Relaxed surfaces of MnFe3O5 (Cmcm)

Miller indices refer to the conventional cell with roughly a = 2.9 Å, b = 9.9 Å, c = 12.6 Å. A slab's termination, or an adsorbate's site, needn't be the most stable one. Unless it was free, the lattice is the bulk crystal's, which may come from another functional.

A (130) slab with CH3 added as an adsorbate (1 C, 24 Fe, 3 H, 8 Mn and 40 O atoms, net moment 1 μB), relaxed in r2SCAN+U with the first 20 atoms held:
76
Lattice="6.6768 0 0 0 12.5666 0 0 0 23.0308" pbc="T T F"
O 0.83 3.142 5.98
Mn 2.946 3.154 6.172
O 4.695 1.799 6.469
O 4.689 4.491 6.456
Fe 6.653 1.491 6.627
Fe 6.652 4.793 6.621
O 1.828 0.617 6.897
O 1.825 5.672 6.891
Fe 3.972 0.063 6.972
Fe 3.976 6.229 6.97
O 6.107 6.758 6.989
O 6.109 12.095 6.99
Fe 1.14 7.588 7.46
Fe 1.144 11.262 7.461
O 3.207 7.977 7.575
O 3.205 10.877 7.573
O 0.342 9.427 7.74
Mn 4.866 9.434 7.858
O 2.712 3.143 8.247
Mn 4.822 3.145 8.281
O 6.667 1.793 8.618
O 6.664 4.492 8.611
Fe 1.981 1.403 8.723
Fe 1.98 4.886 8.721
O 3.794 0.612 9.106
O 3.796 5.671 9.102
Fe 5.895 6.307 9.127
Fe 5.895 12.546 9.129
O 1.288 6.908 9.303
O 1.286 11.94 9.306
Fe 3.156 7.696 9.585
Fe 3.153 11.158 9.587
O 5.145 8.065 9.743
O 5.143 10.787 9.742
Mn 0.25 9.428 10.044
O 2.379 9.426 10.116
O 4.705 3.142 10.422
Mn 0.146 3.143 10.478
O 1.924 1.777 10.796
O 1.923 4.508 10.791
Fe 3.919 4.874 10.949
Fe 3.918 1.413 10.951
O 5.78 0.618 11.228
O 5.782 5.666 11.224
Fe 1.174 0.014 11.401
Fe 1.175 6.272 11.401
O 3.277 6.91 11.449
O 3.275 11.94 11.452
Fe 5.1 7.69 11.825
Fe 5.097 11.161 11.825
O 0.408 8.081 11.894
O 0.406 10.77 11.895
Mn 2.201 9.424 12.245
O 4.368 9.425 12.369
Mn 2.196 3.149 12.678
O 0.044 3.142 12.764
O 3.878 1.697 12.962
O 3.877 4.587 12.959
Fe 5.932 1.32 13.06
Fe 5.936 4.967 13.058
O 0.992 0.553 13.513
O 0.999 5.728 13.508
Fe 3.106 6.329 13.567
Fe 3.101 12.525 13.568
O 5.265 6.903 13.656
O 5.26 11.941 13.659
Fe 0.442 7.696 13.911
Fe 0.438 11.155 13.909
O 2.372 8.061 14.144
O 2.367 10.793 14.144
Mn 3.951 9.431 14.394
O 6.184 9.427 14.884
C 6.504 9.427 16.276
H 0.912 9.425 16.422
H 6.091 8.54 16.77
H 6.093 10.314 16.772

A (130) slab with CH3 added as an adsorbate (1 C, 24 Fe, 3 H, 8 Mn and 40 O atoms, net moment 1 μB), relaxed in r2SCAN+U with the first 20 atoms held:
76
Lattice="6.6768 0 0 0 12.5666 0 0 0 23.0308" pbc="T T F"
O 0.83 3.142 5.98
Mn 2.946 3.154 6.172
O 4.695 1.799 6.469
O 4.689 4.491 6.456
Fe 6.653 1.491 6.627
Fe 6.652 4.793 6.621
O 1.828 0.617 6.897
O 1.825 5.672 6.891
Fe 3.972 0.063 6.972
Fe 3.976 6.229 6.97
O 6.107 6.758 6.989
O 6.109 12.095 6.99
Fe 1.14 7.588 7.46
Fe 1.144 11.262 7.461
O 3.207 7.977 7.575
O 3.205 10.877 7.573
O 0.342 9.427 7.74
Mn 4.866 9.434 7.858
O 2.712 3.143 8.247
Mn 4.822 3.145 8.281
O 6.659 1.791 8.614
O 6.668 4.491 8.612
Fe 1.975 1.408 8.716
Fe 1.985 4.893 8.724
O 3.779 0.606 9.117
O 3.807 5.679 9.101
Fe 5.908 6.315 9.128
Fe 5.876 12.555 9.135
O 1.304 6.907 9.299
O 1.263 11.921 9.309
Fe 3.175 7.697 9.59
Fe 3.137 11.162 9.59
O 5.159 8.076 9.738
O 5.134 10.793 9.761
Mn 0.253 9.418 10.031
O 2.378 9.429 10.124
O 4.704 3.14 10.417
Mn 0.148 3.14 10.468
O 1.894 1.773 10.769
O 1.94 4.514 10.783
Fe 3.942 4.887 10.945
Fe 3.864 1.45 10.962
O 5.744 0.613 11.239
O 5.808 5.657 11.209
Fe 1.148 0.027 11.384
Fe 1.193 6.286 11.402
O 3.319 6.931 11.46
O 3.238 11.953 11.462
Fe 5.047 11.169 11.813
Fe 5.159 7.705 11.859
O 0.439 8.082 11.86
O 0.38 10.784 11.963
Mn 2.196 9.338 12.255
O 4.364 9.43 12.383
O 0.011 3.112 12.757
Mn 2.137 3.376 12.755
O 3.839 1.719 12.972
O 3.917 4.604 12.951
Fe 5.969 4.973 13.048
Fe 5.854 1.347 13.055
O 1.128 5.544 13.446
O 0.908 0.52 13.553
Fe 3.164 6.356 13.57
Fe 3.05 12.556 13.558
O 5.353 6.856 13.667
O 5.195 11.95 13.662
Fe 0.392 11.209 13.878
Fe 0.501 7.608 14.012
O 2.425 8.075 14.155
O 2.301 10.832 14.164
Mn 3.947 9.538 14.41
O 6.143 9.59 14.883
C 6.505 9.518 16.263
H 0.917 9.48 16.371
H 6.085 8.615 16.722
H 6.132 10.388 16.819

A (130) slab with CH3 added as an adsorbate (1 C, 24 Fe, 3 H, 8 Mn and 40 O atoms, net moment 1 μB), relaxed in r2SCAN+U with the first 20 atoms held:
76
Lattice="6.6768 0 0 0 12.5666 0 0 0 23.0308" pbc="T T F"
O 0.83 3.142 5.98
Mn 2.946 3.154 6.172
O 4.695 1.799 6.469
O 4.689 4.491 6.456
Fe 6.653 1.491 6.627
Fe 6.652 4.793 6.621
O 1.828 0.617 6.897
O 1.825 5.672 6.891
Fe 3.972 0.063 6.972
Fe 3.976 6.229 6.97
O 6.107 6.758 6.989
O 6.109 12.095 6.99
Fe 1.14 7.588 7.46
Fe 1.144 11.262 7.461
O 3.207 7.977 7.575
O 3.205 10.877 7.573
O 0.342 9.427 7.74
Mn 4.866 9.434 7.858
O 2.712 3.143 8.247
Mn 4.822 3.145 8.281
O 6.668 1.795 8.619
O 6.656 4.49 8.605
Fe 1.977 1.406 8.731
Fe 1.974 4.876 8.721
O 3.796 0.609 9.103
O 3.774 5.676 9.113
Fe 5.876 6.297 9.124
Fe 5.9 12.548 9.127
O 1.274 6.935 9.299
O 1.286 11.937 9.309
Fe 3.169 7.698 9.582
Fe 3.153 11.153 9.583
O 5.162 8.074 9.743
O 5.154 10.785 9.734
Mn 0.253 9.419 10.028
O 2.363 9.422 10.112
O 4.7 3.142 10.434
Mn 0.128 3.161 10.511
O 1.932 1.766 10.808
O 1.872 4.513 10.781
Fe 3.939 1.399 10.95
Fe 3.932 4.884 10.983
O 5.802 0.604 11.224
O 5.75 5.698 11.229
Fe 1.157 6.275 11.305
O 3.254 6.921 11.448
O 3.287 11.935 11.438
Fe 1.189 12.559 11.4
Fe 5.115 7.611 11.831
Fe 5.098 11.131 11.811
O 0.417 10.737 11.921
O 0.447 8.004 12.009
Mn 2.266 9.378 12.253
O 4.384 9.391 12.302
Mn 2.192 3.093 12.645
O 0.067 3.091 12.822
O 3.69 4.584 12.946
O 3.892 1.67 12.961
Fe 5.939 1.284 13.07
Fe 5.841 4.877 13.222
O 0.982 0.442 13.549
Fe 3.133 6.382 13.566
O 5.26 11.928 13.64
Fe 3.121 12.491 13.559
O 5.258 6.895 13.694
Fe 0.444 11.079 13.904
Fe 0.395 7.826 13.989
O 0.96 5.757 14.134
O 2.364 8.067 14.122
O 2.404 10.753 14.082
Mn 4.13 9.452 14.367
O 6.246 9.448 14.612
H 1.391 4.147 15.386
C 1.103 5.207 15.436
H 0.165 5.27 16.004
H 1.874 5.739 16.012

A (130) slab with CH3 added as an adsorbate (1 C, 24 Fe, 3 H, 8 Mn and 40 O atoms, net moment 1 μB), relaxed in r2SCAN+U with the first 20 atoms held:
76
Lattice="6.6768 0 0 0 12.5666 0 0 0 23.0308" pbc="T T F"
O 0.83 3.142 5.98
Mn 2.946 3.154 6.172
O 4.695 1.799 6.469
O 4.689 4.491 6.456
Fe 6.653 1.491 6.627
Fe 6.652 4.793 6.621
O 1.828 0.617 6.897
O 1.825 5.672 6.891
Fe 3.972 0.063 6.972
Fe 3.976 6.229 6.97
O 6.107 6.758 6.989
O 6.109 12.095 6.99
Fe 1.14 7.588 7.46
Fe 1.144 11.262 7.461
O 3.207 7.977 7.575
O 3.205 10.877 7.573
O 0.342 9.427 7.74
Mn 4.866 9.434 7.858
O 2.712 3.143 8.247
Mn 4.822 3.145 8.281
O 6.672 1.79 8.618
O 6.657 4.492 8.611
Fe 1.99 1.397 8.72
Fe 1.968 4.876 8.72
O 3.804 0.609 9.107
O 3.78 5.679 9.11
Fe 5.882 6.297 9.14
Fe 5.9 12.535 9.14
O 1.27 6.916 9.309
O 1.293 11.933 9.31
Fe 3.142 7.69 9.585
O 5.164 10.752 9.643
Fe 3.185 11.152 9.599
O 5.137 8.051 9.786
Mn 0.223 9.445 10.019
O 2.349 9.42 10.106
O 4.702 3.149 10.424
Mn 0.143 3.107 10.483
O 1.95 1.795 10.794
O 1.909 4.503 10.79
Fe 3.898 4.86 10.949
Fe 3.95 1.385 10.953
O 5.839 0.691 11.232
O 5.763 5.665 11.247
Fe 1.208 0.029 11.374
Fe 1.156 6.257 11.386
O 3.245 6.892 11.464
O 3.274 11.938 11.453
Fe 5.049 7.708 11.839
Fe 5.137 11.149 11.839
O 0.393 8.083 11.969
O 0.477 10.795 12.01
Mn 2.217 9.464 12.22
O 4.291 9.358 12.44
Mn 2.203 3.069 12.68
O 0.053 3.159 12.804
O 3.9 1.693 12.962
O 3.856 4.575 12.971
Fe 5.936 1.332 13.078
Fe 5.892 4.942 13.063
O 1.07 0.592 13.492
O 0.96 5.763 13.536
Fe 3.093 6.316 13.579
Fe 3.216 12.492 13.602
O 5.251 6.876 13.696
Fe 0.424 7.639 13.878
Fe 0.486 11.309 13.903
O 5.363 12.064 13.862
O 2.312 8.023 14.211
O 2.362 10.833 14.248
Mn 3.911 9.398 14.427
O 6.214 9.391 14.802
C 6.548 9.436 16.194
H 0.957 9.453 16.329
H 6.147 8.56 16.718
H 6.126 10.332 16.666

A (130) slab with CH3 added as an adsorbate (1 C, 24 Fe, 3 H, 8 Mn and 40 O atoms, net moment 1 μB), relaxed in r2SCAN+U with the first 20 atoms held:
76
Lattice="6.6768 0 0 0 12.5666 0 0 0 23.0308" pbc="T T F"
O 0.83 3.142 5.98
Mn 2.946 3.154 6.172
O 4.695 1.799 6.469
O 4.689 4.491 6.456
Fe 6.653 1.491 6.627
Fe 6.652 4.793 6.621
O 1.828 0.617 6.897
O 1.825 5.672 6.891
Fe 3.972 0.063 6.972
Fe 3.976 6.229 6.97
O 6.107 6.758 6.989
O 6.109 12.095 6.99
Fe 1.14 7.588 7.46
Fe 1.144 11.262 7.461
O 3.207 7.977 7.575
O 3.205 10.877 7.573
O 0.342 9.427 7.74
Mn 4.866 9.434 7.858
O 2.712 3.143 8.247
Mn 4.822 3.145 8.281
O 6.672 1.794 8.617
O 6.653 4.494 8.607
Fe 1.987 1.397 8.726
Fe 1.973 4.881 8.713
O 3.806 0.604 9.105
O 3.778 5.677 9.116
Fe 5.873 6.297 9.133
Fe 5.909 12.54 9.132
O 1.261 6.933 9.308
O 1.304 11.942 9.301
Fe 3.14 7.688 9.585
Fe 3.173 11.156 9.597
O 5.159 10.779 9.742
O 5.135 8.062 9.762
Mn 0.254 9.431 10.029
O 2.38 9.423 10.124
O 4.702 3.143 10.419
Mn 0.15 3.153 10.472
O 1.945 1.769 10.79
O 1.885 4.517 10.755
Fe 3.947 1.398 10.943
Fe 3.849 4.827 10.969
O 5.813 0.632 11.214
O 5.737 5.671 11.236
Fe 1.141 6.257 11.383
Fe 1.198 12.56 11.403
O 3.232 6.905 11.46
O 3.323 11.924 11.465
Fe 5.043 7.681 11.809
O 0.444 10.769 11.865
Fe 5.163 11.143 11.862
O 0.374 8.069 11.965
Mn 2.194 9.49 12.254
O 4.364 9.425 12.384
Mn 2.118 2.849 12.778
O 0.004 3.175 12.756
Fe 5.965 1.319 13.05
O 3.925 1.676 12.963
O 3.838 4.564 12.971
Fe 5.846 4.943 13.055
O 1.14 0.77 13.444
O 0.901 5.767 13.56
Fe 3.036 6.287 13.559
Fe 3.183 12.487 13.576
O 5.186 6.9 13.658
O 5.37 11.999 13.675
Fe 0.382 7.642 13.88
Fe 0.521 11.257 14.01
O 2.295 8.026 14.152
O 2.431 10.786 14.17
Mn 3.947 9.311 14.411
O 6.129 9.246 14.889
C 6.481 9.295 16.273
H 0.892 9.302 16.392
H 6.081 10.203 16.739
H 6.08 8.431 16.818

A (130) slab with CH3 added as an adsorbate (1 C, 24 Fe, 3 H, 8 Mn and 40 O atoms, net moment 1 μB), relaxed in r2SCAN+U with the first 20 atoms held:
76
Lattice="6.6768 0 0 0 12.5666 0 0 0 23.0308" pbc="T T F"
O 0.83 3.142 5.98
Mn 2.946 3.154 6.172
O 4.695 1.799 6.469
O 4.689 4.491 6.456
Fe 6.653 1.491 6.627
Fe 6.652 4.793 6.621
O 1.828 0.617 6.897
O 1.825 5.672 6.891
Fe 3.972 0.063 6.972
Fe 3.976 6.229 6.97
O 6.107 6.758 6.989
O 6.109 12.095 6.99
Fe 1.14 7.588 7.46
Fe 1.144 11.262 7.461
O 3.207 7.977 7.575
O 3.205 10.877 7.573
O 0.342 9.427 7.74
Mn 4.866 9.434 7.858
O 2.712 3.143 8.247
Mn 4.822 3.145 8.281
O 6.672 1.795 8.619
O 6.651 4.491 8.612
Fe 1.99 1.398 8.728
Fe 1.96 4.873 8.72
O 3.811 0.616 9.093
O 3.77 5.666 9.108
Fe 5.869 6.288 9.146
Fe 5.908 12.542 9.119
O 1.267 6.924 9.301
O 1.293 11.939 9.306
Fe 3.154 7.705 9.58
Fe 3.158 11.146 9.584
O 5.146 8.065 9.733
O 5.158 10.78 9.719
Mn 0.244 9.419 10.03
O 2.352 9.421 10.108
O 4.707 3.157 10.45
Mn 0.145 3.109 10.515
O 1.949 1.757 10.796
O 1.87 4.511 10.802
Fe 3.96 1.391 10.948
Fe 3.905 4.896 10.953
O 5.825 0.606 11.202
O 5.717 5.721 11.305
Fe 1.129 6.263 11.34
O 3.223 6.913 11.436
O 3.305 11.955 11.419
Fe 1.209 12.542 11.398
Fe 5.085 7.647 11.827
Fe 5.108 11.136 11.809
O 0.422 10.729 11.912
O 0.409 8.001 12.006
Mn 2.241 9.35 12.265
O 4.347 9.427 12.253
Mn 2.222 3.025 12.653
O 0.128 3 12.804
O 3.907 1.663 12.957
O 3.707 4.59 12.991
Fe 5.985 1.226 13.069
Fe 5.705 4.66 13.159
O 1.044 0.412 13.542
Fe 3.136 6.395 13.552
O 5.294 11.949 13.623
Fe 3.166 12.439 13.555
O 5.063 7.225 13.762
Fe 0.483 11.062 13.91
O 0.639 5.698 14.041
Fe 0.31 7.81 13.997
O 2.437 10.695 14.048
O 2.252 7.98 14.123
Mn 4.175 9.288 14.337
O 6.279 9.494 14.631
H 1.284 4.096 15.205
C 0.995 5.15 15.301
H 1.84 5.694 15.747
H 0.159 5.205 16.01

A (130) slab (24 Fe, 8 Mn and 40 O atoms), relaxed in r2SCAN+U with the first 20 atoms held:
72
Lattice="6.6768 0 0 0 12.5666 0 0 0 23.0308" pbc="T T F"
O 0.83 3.142 5.98
Mn 2.946 3.154 6.172
O 4.695 1.799 6.469
O 4.689 4.491 6.456
Fe 6.653 1.491 6.627
Fe 6.652 4.793 6.621
O 1.828 0.617 6.897
O 1.825 5.672 6.891
Fe 3.972 0.063 6.972
Fe 3.976 6.229 6.97
O 6.107 6.758 6.989
O 6.109 12.095 6.99
Fe 1.14 7.588 7.46
Fe 1.144 11.262 7.461
O 3.207 7.977 7.575
O 3.205 10.877 7.573
O 0.342 9.427 7.74
Mn 4.866 9.434 7.858
O 2.712 3.143 8.247
Mn 4.822 3.145 8.281
O 6.667 1.795 8.617
O 6.665 4.491 8.611
Fe 1.98 1.404 8.725
Fe 1.977 4.884 8.722
O 3.793 0.616 9.104
O 3.793 5.67 9.1
Fe 5.895 6.301 9.126
Fe 5.895 12.552 9.129
O 1.283 6.911 9.306
O 1.282 11.939 9.308
Fe 3.152 7.696 9.58
Fe 3.15 11.158 9.584
O 5.152 8.062 9.736
O 5.15 10.79 9.735
Mn 0.251 9.427 10.044
O 2.366 9.427 10.109
O 4.703 3.144 10.425
Mn 0.141 3.141 10.492
O 1.919 1.779 10.801
O 1.919 4.505 10.797
Fe 3.918 1.412 10.954
Fe 3.917 4.874 10.951
O 5.786 0.631 11.229
O 5.786 5.657 11.228
Fe 1.175 0.017 11.409
Fe 1.174 6.267 11.407
O 3.276 6.9 11.432
O 3.276 11.953 11.435
Fe 5.091 7.685 11.809
Fe 5.091 11.165 11.813
O 0.406 8.08 11.92
O 0.403 10.774 11.921
Mn 2.248 9.429 12.252
O 4.357 9.426 12.288
Mn 2.205 3.145 12.677
O 0.049 3.142 12.796
O 3.862 1.692 12.963
O 3.862 4.591 12.96
Fe 5.926 1.304 13.077
Fe 5.927 4.979 13.073
O 0.96 0.473 13.549
O 0.96 5.813 13.543
Fe 3.096 6.343 13.564
O 5.242 6.901 13.64
O 5.243 11.954 13.642
Fe 3.098 12.505 13.565
Fe 0.417 7.776 13.909
Fe 0.419 11.076 13.912
O 2.379 8.079 14.075
O 2.377 10.77 14.072
Mn 4.124 9.413 14.362
O 6.24 9.425 14.556
